Relaxed point defects in NCa4Al2 (Cmmm)

Each is one defect in a periodic cell, named by the atoms that it adds and removes. Nearby atoms may have rearranged, and its site needn't be the most stable one. Unless it was free, the lattice is the bulk crystal's, which may come from another functional.

One N vacancy (Al16Ca32N7), relaxed in r2SCAN:
55
Lattice="0 0 -9.9026 9.4849 0 4.9513 0 -14.237 0" pbc="T T T"
Al 2.356 -11.531 -7.44
Al 0 -9.82 -7.421
Ca 2.367 -7.119 -7.425
Al 0 -4.417 -7.421
Al 2.356 -2.706 -7.44
Ca 0 0 -7.291
Ca 0 -11.864 -4.951
Ca 4.731 -11.881 -4.951
Ca 2.369 -9.458 -4.951
Ca 7.09 -9.449 -4.951
Ca 0 -7.119 -4.951
N 2.373 -7.119 -4.951
Ca 4.737 -7.119 -4.951
N 7.109 -7.119 -4.951
Ca 2.369 -4.779 -4.951
Ca 7.09 -4.788 -4.951
Ca 0 -2.373 -4.951
Ca 4.731 -2.356 -4.951
N 0 0 -4.951
Ca 2.388 0 -4.951
N 4.756 0 -4.951
Ca 7.042 0 -4.951
Ca 0 0 -2.611
Al 2.356 -11.531 -2.462
Al 7.129 -11.531 -2.489
Al 4.742 -9.852 -2.476
Al 0 -9.82 -2.482
Ca 2.367 -7.119 -2.477
Ca 7.118 -7.119 -2.474
Al 0 -4.417 -2.482
Al 4.742 -4.385 -2.476
Al 2.356 -2.706 -2.462
Al 7.129 -2.706 -2.489
Ca 4.742 0 -2.476
Ca 4.754 -11.881 0
Ca 0 -11.761 0
Ca 7.116 -9.458 0
Ca 2.395 -9.449 0
Ca 0 -7.119 0
N 2.376 -7.119 0
Ca 4.748 -7.119 0
N 7.112 -7.119 0
Ca 2.395 -4.788 0
Ca 7.116 -4.779 0
Ca 0 -2.476 0
Ca 4.754 -2.356 0
Ca 2.443 0 0
N 4.729 0 0
Ca 7.097 0 0
Al 7.129 -11.531 2.489
Al 4.742 -9.852 2.476
Ca 7.118 -7.119 2.474
Al 4.742 -4.385 2.476
Al 7.129 -2.706 2.489
Ca 4.742 0 2.476
